Relaxed structures from a DFT study of an N vacancy near the interface of Si3N4 on Si(111)

They can include metastable forms and reference structures, such as a clean host or a free molecule. Learned potentials proposed many of the starting structures, and made any amorphous part.

A periodic cell (H25N83Si172), relaxed in r2SCAN:
280
Lattice="11.5491 0 0 0 13.3358 0 -0.9832 0.6514 26.3475" pbc="T T T"
Si 1.603 3.39 0.479
Si 7.439 6.518 0.453
Si 11.152 6.697 0.475
Si 3.628 6.949 0.582
Si 11.214 0.317 0.744
Si 5.269 3.632 0.685
Si 1.792 10.199 0.658
Si 5.697 10.221 0.716
Si 3.494 0.195 0.77
Si 9.326 10.249 0.921
Si 9.343 3.398 0.995
Si 7.486 0.207 1.153
Si 1.654 5.699 1.175
Si 11.325 9.015 1.262
Si 7.483 8.865 1.388
Si 5.452 5.781 1.536
Si 3.69 9.123 1.464
Si 1.574 12.409 1.498
Si 5.468 12.418 1.55
Si 3.488 2.397 1.552
Si 7.255 2.502 1.606
Si 9.33 5.677 1.595
Si 11.32 2.422 1.717
Si 9.424 12.43 1.805
Si 1.681 5.703 3.664
Si 11.333 9.03 3.719
Si 7.458 8.995 3.792
Si 3.644 9.07 3.822
Si 3.565 2.405 3.902
Si 7.393 2.437 3.943
Si 9.361 5.727 3.932
Si 5.523 5.76 3.896
Si 1.636 12.409 3.869
Si 5.49 12.423 3.89
Si 11.313 2.397 4.026
Si 9.429 12.404 4.084
Si 1.699 7.918 4.535
Si 3.575 4.632 4.633
Si 9.407 7.964 4.622
Si 3.577 11.287 4.618
Si 7.426 11.261 4.605
Si 1.679 1.273 4.743
Si 5.49 1.302 4.708
Si 9.336 1.319 4.749
Si 7.428 4.639 4.721
Si 11.326 4.644 4.654
Si 5.533 7.969 4.679
Si 11.337 11.223 4.689
Si 1.702 7.919 6.931
Si -0.246 4.621 7.02
Si 3.597 4.611 7.021
Si 5.525 7.966 7.032
Si 9.387 7.952 6.987
Si -0.226 11.281 7.027
Si 3.599 11.288 6.961
Si 7.419 11.287 6.979
Si 1.687 1.284 7.09
Si 5.519 1.3 7.058
Si 9.345 1.295 7.097
Si 7.452 4.629 7.062
Si 1.697 10.153 7.72
Si 9.359 10.185 7.716
Si -0.227 6.837 7.762
Si 3.611 6.819 7.803
Si 7.445 6.853 7.798
Si 5.505 10.195 7.804
Si -0.255 13.524 7.843
Si 3.618 13.482 7.805
Si 1.662 3.522 7.852
Si 5.538 3.522 7.865
Si 9.367 3.509 7.869
Si 7.412 13.5 7.868
Si 1.699 10.185 10.043
Si 9.359 10.185 10.038
Si -0.223 6.824 10.109
Si 7.426 6.837 10.146
Si 3.64 13.471 10.138
Si 1.654 3.526 10.229
Si 9.355 3.485 10.246
Si 3.636 6.791 10.173
Si 5.505 10.195 10.167
Si -0.247 13.557 10.214
Si 5.577 3.517 10.252
Si 7.408 13.491 10.263
Si -0.243 9.083 10.717
Si 3.618 2.367 10.837
Si 3.567 9.03 10.839
Si 7.454 9.072 10.844
Si 9.365 5.745 10.877
Si 1.701 12.4 10.879
Si 9.38 12.373 10.885
Si 1.692 5.761 11.014
Si -0.271 2.448 11.122
Si 5.558 5.729 11.113
Si 5.482 12.368 11.119
Si 7.454 2.355 11.17
Si -0.266 9.085 13.004
Si 3.613 2.359 13.133
Si 9.366 5.811 13.196
Si 3.488 9.05 13.152
Si 7.408 9.087 13.162
Si 9.391 12.348 13.208
Si 1.682 12.456 13.215
Si 1.785 5.81 13.403
Si 7.479 2.312 13.649
Si -0.288 2.576 13.557
Si 5.605 5.737 13.561
Si 5.412 12.323 13.56
Si 9.375 8.054 13.878
Si -0.189 11.257 13.889
Si 1.673 1.37 14.031
Si 5.444 8.092 14.004
Si 7.461 11.251 14.028
Si 3.651 4.487 14.097
Si 1.54 8.066 14.076
Si -0.243 5.04 14.207
Si 3.398 11.127 14.176
Si 9.546 1.069 14.297
Si 5.322 1.219 14.338
Si 7.647 4.662 14.348
H 7.65 11.045 15.497
N 9.692 8.229 15.595
N 5.394 8.692 15.628
N 0.159 11.224 15.628
N 1.957 1.46 15.741
N 3.532 3.889 15.701
H 7.103 2.152 15.795
N -0.533 5.874 15.824
N 1.049 8.433 15.8
N 3.011 10.457 15.816
N 9.861 13.588 15.857
N 8.106 4.812 16.045
H 9.378 9.119 15.973
N 4.782 1.238 16.069
H 6.14 8.339 16.224
Si 3.345 2.248 16.317
Si -0.412 7.618 16.316
Si 1.34 10.109 16.324
H 1.542 0.779 16.383
Si 9.734 5.008 16.646
Si 4.311 9.572 16.629
H -0.282 3.171 16.666
Si -0.571 12.4 16.66
N 7.162 2.252 16.808
N 10.295 3.386 16.857
Si 8.777 13.361 17.195
Si 7.112 3.944 17.267
Si 4.028 4.4 17.293
N 7.055 13.013 17.259
Si 5.951 1.153 17.373
N 5.638 4.623 17.512
H 3.227 7.634 17.515
H 8.202 7.851 17.537
H 3.528 12.434 17.576
H 1.988 5.41 17.708
N 5.232 10.572 17.673
N 9.684 11.908 17.665
N 0.663 13.058 17.731
N 3.666 8.508 17.795
N 3.263 2.873 17.897
N 10.856 8.155 18.048
N 1.008 10.401 18.025
Si 6.626 11.504 18.03
N 2.929 5.52 18.071
H 0.32 0.557 18.204
N 9.6 5.804 18.17
Si 9.66 2.713 18.288
N 9.398 1.04 18.433
Si 9.293 7.429 18.406
N 7.865 10.36 18.529
N 3.233 12.163 18.509
N 8.187 3.609 18.643
Si 1.568 11.938 18.71
H 10.129 5.382 18.926
N 5.141 1.432 19.013
Si 0.105 9.335 19.041
Si 9.261 11.211 19.139
H 0.175 3.502 19.174
Si 4.468 11.159 19.175
Si 4.447 8.376 19.302
N -0.581 2.886 19.443
N 6.141 8.115 19.366
H 7.344 1.061 19.541
Si 3.766 2.55 19.458
N 5.903 12.068 19.475
Si 7.356 9.255 19.677
Si 3.092 5.565 19.784
Si 8.704 0.661 19.942
H 1.658 1.675 19.904
N 8.491 7.779 19.997
N 10.362 10.152 20.007
Si 7.812 4.185 20.173
N 3.721 7.122 20.153
Si 5.592 13.582 20.166
N 4.081 4.146 20.284
N 6.623 5.416 20.285
N 4.142 9.816 20.264
N 8.613 12.324 20.319
N 1.2 8.994 20.357
N 1.515 11.965 20.443
N 2.437 1.975 20.486
Si 6.841 7.015 20.468
N 1.551 6.094 20.605
Si 2.218 7.684 20.842
H 9.093 7.883 20.822
N 9.311 4.53 20.933
Si 10.378 3.145 21.012
N 9.176 1.808 21.159
N 6.796 3.242 21.228
Si 5.526 4.412 21.224
N 7.212 9.935 21.216
N 4.383 12.945 21.26
Si 1.379 10.486 21.375
N 6.57 0.659 21.564
Si 2.777 12.516 21.616
Si 7.764 11.542 21.718
N 0.387 3.868 21.829
Si 10.237 10.088 21.786
Si 7.612 1.959 21.971
Si 0.751 5.529 21.993
Si 3.785 9.657 22.034
N 6.537 7.358 22.139
Si 2.037 1.973 22.199
N 2.757 10.942 22.34
N 2.748 8.27 22.377
Si 9.442 5.042 22.525
Si 6.612 8.976 22.546
N 0.169 10.433 22.523
N -0.786 6.157 22.575
N 9.141 11.146 22.603
Si 5.498 13.135 22.568
N 9.645 8.673 22.758
N 2.428 13.688 22.753
N 5.216 4.989 22.863
N 6.555 11.9 23.012
N 5.094 9.561 23.07
N 0.549 1.835 23.196
N 3.288 2.712 23.252
N 8.079 5.534 23.32
N 1.818 5.879 23.33
N 9.91 3.576 23.378
Si 6.469 6.116 23.384
Si 0.036 3.428 23.481
N 7.783 1.907 23.671
Si 10.533 7.463 23.664
Si 2.044 7.546 23.781
Si 8.93 9.898 23.791
Si 3.291 1.088 24.012
Si 4.346 3.899 23.974
N 4.953 13.911 24
N 0.474 8.21 24.142
N 7.306 9.528 24.081
Si 5.969 10.66 24.075
H 1.715 5.283 24.151
Si 0.221 9.944 24.182
Si 6.323 1.548 24.559
Si 9.089 2.662 24.591
Si 0.575 1.669 24.905
N 5.544 2.998 24.86
N 10.195 10.156 24.908
Si 8.367 5.719 25.004
H 3.947 8.036 25.001
H 2.044 11.216 24.973
N 0.626 3.483 25.133
N 9.702 6.884 25.14
H 6.216 3.677 25.214
N 6.74 6.459 25.153
N 3.008 7.696 25.194
H 4.951 12.261 25.211
H 3.533 5.708 25.293
N 1.147 10.851 25.27
H 10.147 11.091 25.296
N 2.161 0.985 25.38
N 10.333 1.467 25.363
N 3.858 4.75 25.379
N 5.079 11.261 25.38
N 8.543 4.046 25.591
H 7.647 13.359 25.594
H 8.156 11.292 25.831
N 7.054 0.799 25.864

A periodic cell (H50N165Si344, charge +1), relaxed in HSE06:
559
Lattice="11.5491 13.3358 0 -11.5491 13.3358 0 -0.9832 0.6514 26.3475" pbc="T T T"
Si -4.03 19.787 0.389
Si -0.343 20.02 0.434
Si 1.631 3.392 0.489
Si -4.091 6.503 0.463
Si -0.375 6.685 0.469
Si 1.581 16.695 0.485
Si 3.656 6.912 0.556
Si 3.638 20.255 0.604
Si -5.837 10.207 0.711
Si 1.813 10.165 0.657
Si 5.71 10.2 0.747
Si 11.252 13.655 0.73
Si -6.231 16.919 0.7
Si 5.281 16.947 0.7
Si 1.812 23.544 0.667
Si -8.029 13.533 0.778
Si 3.527 13.513 0.791
Si -0.277 13.587 0.767
Si -2.136 16.725 0.83
Si -2.205 10.219 0.927
Si -2.205 23.574 0.932
Si -2.185 3.389 0.998
Si -4.017 13.515 1.108
Si 1.676 5.688 1.182
Si 7.511 13.532 1.161
Si 1.672 19.002 1.192
Si -0.199 22.341 1.243
Si -0.205 8.993 1.266
Si -4.054 8.845 1.391
Si 7.512 8.826 1.368
Si -7.843 9.107 1.461
Si 3.712 9.084 1.459
Si -9.946 12.413 1.507
Si -6.047 12.409 1.537
Si 1.624 12.368 1.521
Si -4.221 15.818 1.524
Si -2.151 18.97 1.534
Si -6.041 19.088 1.484
Si 5.474 19.097 1.547
Si -2.193 5.666 1.596
Si 5.501 12.401 1.577
Si -8.04 15.728 1.571
Si 3.491 15.72 1.553
Si 7.274 15.825 1.612
Si -0.203 2.417 1.717
Si -0.232 15.714 1.693
Si -2.097 12.4 1.803
Si 9.459 12.428 1.8
Si 1.69 5.691 3.664
Si -0.209 9.012 3.719
Si 1.686 19.023 3.673
Si -0.205 22.348 3.706
Si -4.088 8.978 3.793
Si 3.654 9.049 3.819
Si 7.472 8.975 3.777
Si -7.897 9.059 3.82
Si -2.179 5.713 3.934
Si -9.902 12.402 3.875
Si -6.044 12.413 3.879
Si 1.658 12.385 3.884
Si 5.505 12.412 3.911
Si -7.978 15.728 3.912
Si 3.565 15.727 3.905
Si -4.127 15.765 3.884
Si 7.402 15.76 3.949
Si -2.169 19.042 3.885
Si -6.005 19.086 3.858
Si 5.531 19.081 3.905
Si -0.228 2.384 4.027
Si -0.244 15.721 4.006
Si -2.115 12.386 4.082
Si 9.446 12.392 4.081
Si 1.708 7.904 4.536
Si 1.709 21.242 4.535
Si 3.594 4.627 4.617
Si -2.135 7.95 4.621
Si -4.116 11.244 4.602
Si 7.446 11.242 4.599
Si -7.959 11.277 4.616
Si 3.597 11.265 4.63
Si -0.218 17.964 4.648
Si 3.583 17.954 4.638
Si -2.128 21.276 4.601
Si -0.212 4.631 4.652
Si -6.011 7.956 4.683
Si 5.549 7.952 4.666
Si -0.203 11.208 4.684
Si -6.033 14.635 4.676
Si -2.209 14.641 4.737
Si 1.677 14.597 4.73
Si 5.497 14.631 4.712
Si -4.101 17.962 4.684
Si 7.439 17.962 4.725
Si -0.198 24.542 4.685
Si -9.862 14.598 4.751
Si 9.347 14.642 4.75
Si 1.696 7.908 6.928
Si 1.698 21.243 6.932
Si -0.25 4.608 7.019
Si -2.167 7.939 6.985
Si -6.03 7.954 7.036
Si 5.525 7.952 7.022
Si -7.957 11.272 6.963
Si -4.138 11.273 6.975
Si -0.233 11.268 7.023
Si 3.602 11.27 6.97
Si 7.424 11.271 6.976
Si -6.028 14.625 7.034
Si -7.953 17.938 7.006
Si -4.098 17.95 7.035
Si -0.252 17.943 7.016
Si 3.592 17.935 7.026
Si -2.162 21.269 6.971
Si -0.228 24.601 7.027
Si -4.1 4.615 7.066
Si -9.868 14.607 7.095
Si -2.213 14.621 7.087
Si 1.677 14.61 7.079
Si 5.516 14.626 7.062
Si 9.344 14.618 7.099
Si 1.692 10.142 7.715
Si -2.196 10.173 7.711
Si -2.188 23.501 7.714
Si 1.69 23.473 7.732
Si 1.663 3.513 7.846
Si -4.107 6.841 7.797
Si -0.231 6.826 7.757
Si 3.61 6.809 7.789
Si -6.05 10.183 7.807
Si 5.513 10.179 7.805
Si -11.807 13.508 7.846
Si -7.931 13.472 7.793
Si -0.262 13.514 7.829
Si 3.611 13.474 7.796
Si -6.012 16.846 7.842
Si 1.657 16.846 7.85
Si 3.607 20.144 7.807
Si -4.103 20.173 7.782
Si -0.23 20.161 7.76
Si -2.182 3.497 7.869
Si -4.142 13.487 7.855
Si 7.412 13.486 7.865
Si -2.186 16.836 7.861
Si 5.536 16.848 7.869
Si -2.209 10.174 10.033
Si 1.679 10.178 10.037
Si -2.201 23.505 10.04
Si -4.139 6.826 10.146
Si -0.24 6.814 10.104
Si -7.928 13.456 10.13
Si 3.622 13.468 10.131
Si -0.239 20.15 10.11
Si -4.137 20.159 10.134
Si 1.672 23.5 10.062
Si -2.206 3.472 10.246
Si 1.639 3.514 10.224
Si 3.616 6.78 10.156
Si -6.065 10.181 10.172
Si 5.5 10.18 10.171
Si -11.81 13.542 10.22
Si -4.162 13.477 10.248
Si -0.265 13.551 10.2
Si -5.991 16.838 10.23
Si -2.211 16.813 10.242
Si 1.638 16.853 10.228
Si 3.617 20.116 10.178
Si 7.398 13.479 10.262
Si 5.564 16.844 10.256
Si -0.26 9.074 10.71
Si 3.552 9.02 10.819
Si -4.111 9.061 10.844
Si -7.946 15.688 10.828
Si 3.604 15.699 10.84
Si -0.27 22.399 10.754
Si -2.198 5.734 10.872
Si -9.864 12.384 10.887
Si -2.185 12.366 10.868
Si 1.683 12.397 10.864
Si 9.367 12.357 10.893
Si -2.198 19.076 10.877
Si -4.098 22.39 10.852
Si 3.548 22.353 10.854
Si 1.676 5.752 11.004
Si 1.674 19.087 11.019
Si -0.283 2.435 11.123
Si -6.086 12.356 11.113
Si 5.467 12.362 11.106
Si -4.114 15.677 11.147
Si -0.286 15.774 11.115
Si -6.011 19.052 11.085
Si 5.543 19.058 11.113
Si 7.444 15.68 11.17
Si -0.303 9.081 12.997
Si 3.454 9.042 13.128
Si -7.971 15.678 13.126
Si 3.588 15.703 13.139
Si -0.318 22.395 13.054
Si -2.209 5.801 13.192
Si -4.173 9.079 13.162
Si -2.196 12.346 13.188
Si 9.364 12.328 13.22
Si -9.902 12.435 13.228
Si 1.645 12.463 13.199
Si -2.213 19.144 13.2
Si -4.154 22.405 13.176
Si 3.445 22.367 13.171
Si 1.753 5.804 13.393
Si 1.75 19.136 13.412
Si 5.38 12.33 13.543
Si -5.984 19.058 13.524
Si -0.314 2.56 13.562
Si -6.175 12.309 13.553
Si -4.111 15.632 13.617
Si -0.319 15.902 13.552
Si 5.579 19.072 13.559
Si 7.463 15.637 13.651
Si -2.203 8.043 13.878
Si -0.225 11.261 13.866
Si -0.22 24.571 13.919
Si -6.134 8.09 14.011
Si 5.415 8.079 13.964
Si -4.119 11.248 14.013
Si 7.42 11.244 14.02
Si -9.904 14.688 14.034
Si 1.652 14.712 14.032
Si -2.212 21.364 13.979
Si 1.508 8.065 14.063
Si 3.365 11.126 14.134
Si -7.933 17.807 14.077
Si 3.627 17.828 14.108
Si 1.497 21.384 14.108
Si -0.27 5.029 14.205
Si -8.184 11.106 14.192
Si -0.276 18.36 14.214
Si -3.929 4.66 14.344
Si -2.048 14.402 14.277
Si 9.525 14.38 14.311
Si -6.259 14.542 14.332
Si 5.303 14.563 14.338
Si -3.948 17.979 14.295
H -3.926 11.062 15.483
H 7.585 11.051 15.498
N -1.885 8.218 15.597
N -6.179 8.695 15.634
N 5.362 8.689 15.588
N 0.117 11.236 15.61
N -9.62 14.773 15.745
N 1.94 14.807 15.74
N -8.051 17.204 15.681
N 3.512 17.243 15.719
N -1.933 21.503 15.723
N 0.12 24.526 15.66
N -0.555 5.873 15.819
N 1.02 8.439 15.789
N -8.572 10.433 15.835
N 2.969 10.454 15.78
N -1.749 13.584 15.842
H -4.478 15.437 15.77
H 7.082 15.541 15.797
N -0.579 19.195 15.828
N 0.998 21.744 15.832
N 9.838 13.547 15.872
N -3.477 4.839 16.04
H -2.193 9.111 15.966
N -3.516 18.137 15.991
N -6.796 14.562 16.064
N 4.757 14.596 16.066
H -2.248 22.392 16.1
H -5.421 8.357 16.22
H 6.122 8.363 16.179
Si -0.436 7.615 16.306
Si 1.296 10.121 16.291
Si -8.233 15.568 16.307
Si 3.321 15.603 16.318
H -10.045 14.102 16.384
H 1.487 14.166 16.393
Si -0.442 20.91 16.385
Si 1.307 23.415 16.351
Si -1.85 5.021 16.639
Si -7.261 9.56 16.645
Si 4.278 9.579 16.559
Si -0.629 12.406 16.635
H -0.359 16.551 16.642
Si -1.902 18.361 16.61
H -0.33 3.181 16.654
Si -0.624 25.68 16.701
N -1.299 3.395 16.848
N -4.419 15.566 16.777
N 7.127 15.647 16.808
N -1.339 16.736 16.811
N 7.02 13.09 17.204
Si -2.815 13.373 17.194
Si 8.755 13.355 17.199
Si -4.493 17.266 17.206
N -4.53 13.012 17.278
Si 7.086 17.326 17.274
Si -7.558 17.722 17.264
Si 4.008 17.747 17.312
Si -5.632 14.48 17.368
Si 5.921 14.556 17.362
H 3.215 7.657 17.48
H -3.363 7.909 17.544
H 3.417 12.473 17.468
N -5.955 17.945 17.496
N 5.611 17.992 17.534
H 3.207 20.958 17.543
N 5.187 10.637 17.576
H -8.053 12.386 17.58
H 1.969 5.448 17.652
N -6.338 10.559 17.697
N -1.906 11.922 17.663
N 0.589 13.086 17.713
N -1.96 25.196 17.686
N 3.686 8.514 17.764
N -10.948 13.013 17.774
H 1.961 18.729 17.751
N 3.656 21.829 17.813
Si 6.589 11.593 17.906
N -8.312 16.208 17.889
N 3.254 16.209 17.91
N 2.908 5.535 18.02
N -0.703 8.167 18.045
N 0.981 10.429 17.998
Si -4.949 11.503 18.049
N 2.902 18.844 18.106
N -2.056 19.145 18.138
H -3.231 21.526 18.116
N 0.974 23.712 18.057
N -1.982 5.828 18.156
H -11.281 13.856 18.231
H 0.215 13.901 18.191
Si -1.952 16.067 18.247
N -0.604 21.375 18.16
Si -1.926 2.719 18.28
Si -2.273 7.454 18.399
N 3.157 12.221 18.418
N -2.172 14.392 18.424
N 9.367 14.373 18.43
N -3.702 10.372 18.549
N -8.344 12.136 18.518
N -3.383 3.63 18.645
N 7.661 10.422 18.588
N -3.44 16.948 18.591
Si -10.007 11.913 18.736
Si 1.499 11.977 18.676
Si -2.154 20.723 18.657
H -1.505 5.381 18.93
H -1.806 18.55 18.918
Si 0.094 9.359 19.018
Si 4.399 11.241 19.025
N -6.433 14.766 19.012
N 5.129 14.785 19.023
H 0.15 3.492 19.126
Si -2.309 11.232 19.143
H 0.071 16.97 19.078
Si 0.1 22.646 19.091
Si 4.486 8.3 19.235
Si -7.106 11.143 19.194
Si -2.418 24.482 19.161
Si -7.125 8.368 19.324
N -0.608 2.891 19.418
N -5.427 8.114 19.399
N 5.849 12.089 19.402
Si -7.795 15.893 19.447
N -0.635 16.316 19.388
N -5.345 21.5 19.392
N -5.674 12.065 19.492
H -4.227 14.445 19.533
H 7.323 14.377 19.522
Si 3.752 15.902 19.476
Si 3.053 5.575 19.726
Si -4.208 9.257 19.688
Si 6.544 9.808 19.765
Si 3.082 18.88 19.815
Si -2.872 14.035 19.936
Si 8.695 13.992 19.947
N -3.069 7.789 19.998
N -1.178 10.178 20.003
H -9.877 14.992 19.95
H 1.589 15.135 19.956
N -1.269 23.432 20.02
N 3.707 7.126 20.12
Si -3.86 17.539 20.1
Si -3.749 4.179 20.186
N 4.444 9.852 20.168
Si -5.985 13.583 20.172
Si 5.63 13.611 20.163
N 3.687 20.449 20.169
N -4.928 5.416 20.315
N 1.253 9.041 20.307
N -7.429 9.803 20.287
N 8.581 12.321 20.345
N -2.946 12.358 20.322
N -7.517 17.513 20.265
N 4.089 17.477 20.301
N -4.999 18.821 20.287
N 1.531 11.998 20.413
N 1.186 22.311 20.409
N 1.523 6.132 20.527
Si -4.708 7.017 20.488
N -10.021 11.944 20.47
N -9.088 15.306 20.507
N 2.395 15.366 20.53
Si -4.671 20.42 20.501
N -2.832 20.566 20.461
N 1.565 19.348 20.679
Si 2.214 7.698 20.815
H -2.465 7.899 20.818
N -2.345 17.938 20.817
N -2.253 4.525 20.939
Si -1.276 16.615 20.92
Si 2.195 20.976 20.89
H -2.642 21.457 20.935
Si -1.161 3.164 20.994
N 9.184 15.15 21.146
N -2.406 15.251 21.112
N -4.324 9.942 21.224
N -4.826 16.609 21.189
N 6.788 16.564 21.238
Si 5.527 17.746 21.245
Si -6.079 17.797 21.209
N 7.212 9.987 21.286
Si 1.382 10.511 21.332
N -7.165 12.943 21.287
N 4.412 12.993 21.255
Si 1.377 23.804 21.399
Si 2.804 12.545 21.585
N -4.983 14.026 21.554
N 6.625 13.972 21.565
Si -3.783 11.552 21.716
Si -8.763 12.488 21.651
N 0.342 3.924 21.776
Si -1.306 10.114 21.783
Si 7.773 11.617 21.788
Si -2.309 19.313 21.761
Si -1.345 23.476 21.807
Si 0.673 5.58 21.901
Si -3.961 15.353 21.936
Si 7.642 15.305 21.981
N -0.02 17.293 21.975
Si 0.641 18.876 22.036
Si -7.771 9.624 22.056
Si 3.822 9.641 22.065
N -4.992 7.36 22.16
N 2.802 10.935 22.226
Si -9.43 15.284 22.22
N -5.072 20.756 22.158
Si 2.064 15.282 22.25
N -0.788 19.803 22.329
N 2.775 8.268 22.352
N -8.799 10.911 22.371
N 2.747 21.562 22.415
Si -2.097 5.037 22.529
N -0.82 6.211 22.529
N 0.194 10.444 22.501
N 0.145 23.818 22.524
Si -4.922 8.982 22.554
N -2.394 11.179 22.594
Si -6.033 13.156 22.576
Si 5.513 13.172 22.579
Si -4.917 22.348 22.62
N -2.406 24.559 22.654
N -1.902 8.712 22.753
N -9.085 13.67 22.795
N 2.465 13.668 22.78
N -1.947 22.104 22.82
N -6.323 18.345 22.865
N 5.222 18.325 22.88
N -4.984 11.911 23
H 2.636 5.492 23.077
N -6.444 9.561 23.071
N 5.103 9.599 23.113
N 6.548 11.938 23.055
N -3.344 19.022 23.097
N 0.571 15.194 23.192
N -10.907 15.264 23.187
N -8.168 16.03 23.245
N -3.461 5.517 23.33
N 1.721 5.898 23.259
N 3.318 16.038 23.27
Si -5.026 19.461 23.341
N -1.576 3.606 23.395
Si -5.063 6.111 23.399
N 1.622 19.22 23.417
Si 0.12 3.524 23.478
Si -0.28 16.644 23.549
N -3.655 15.26 23.617
Si -0.978 20.905 23.642
Si -1.041 7.484 23.654
N 7.831 15.256 23.678
Si 2.006 7.547 23.766
Si -2.612 9.935 23.786
Si 2.006 20.873 23.821
Si -2.617 23.331 23.859
N -6.533 13.932 24.022
N 4.993 13.944 24.009
Si -8.204 14.422 24.043
Si 3.337 14.431 24.038
Si -7.102 17.19 23.993
Si 4.374 17.226 23.997
N 0.461 8.216 24.11
N -4.231 9.552 24.076
Si -5.574 10.672 24.066
Si 5.965 10.712 24.121
N -4.241 22.925 24.134
Si 0.223 9.951 24.167
H 1.602 18.566 24.195
N 0.486 21.636 24.162
Si 0.232 23.359 24.192
Si -5.11 14.885 24.537
Si -2.258 15.926 24.511
Si -2.394 2.678 24.595
Si 6.375 14.904 24.574
N -5.848 16.355 24.826
Si -3.024 19.048 24.799
N -1.341 10.173 24.896
Si 0.644 15.008 24.914
Si -10.922 15.062 24.9
N 5.588 16.347 24.875
N -1.332 23.576 24.946
Si -3.164 5.709 25.011
H 3.947 7.933 24.955
H 2.066 11.185 24.985
H -9.478 11.258 24.994
H 3.929 21.314 25.005
N -1.836 6.885 25.132
N 0.564 16.815 25.13
H -5.165 17.043 25.135
N -4.677 19.733 25.077
N -1.739 20.211 25.074
N 0.657 3.503 25.151
N -4.787 6.452 25.162
N 2.992 7.658 25.157
H -6.548 12.271 25.233
H 6.249 17.033 25.231
N 2.998 20.972 25.214
N 1.165 10.825 25.266
H -1.376 11.092 25.319
H 4.96 12.295 25.277
H -8.222 18.823 25.324
H 3.512 19.01 25.314
N 1.167 24.246 25.281
H -1.364 24.504 25.35
N -1.162 1.48 25.351
N -6.452 11.266 25.379
N 5.06 11.29 25.414
N 2.214 14.331 25.395
N -9.348 14.351 25.39
N -1.116 14.683 25.388
N -2.84 17.393 25.415
N -7.637 18.001 25.386
N 3.868 18.063 25.395
N -2.972 4.044 25.599
H -3.822 13.316 25.574
H 7.685 13.365 25.607
H -3.373 11.26 25.837
H 8.166 11.295 25.844
N -4.402 14.103 25.831
N 7.083 14.132 25.873
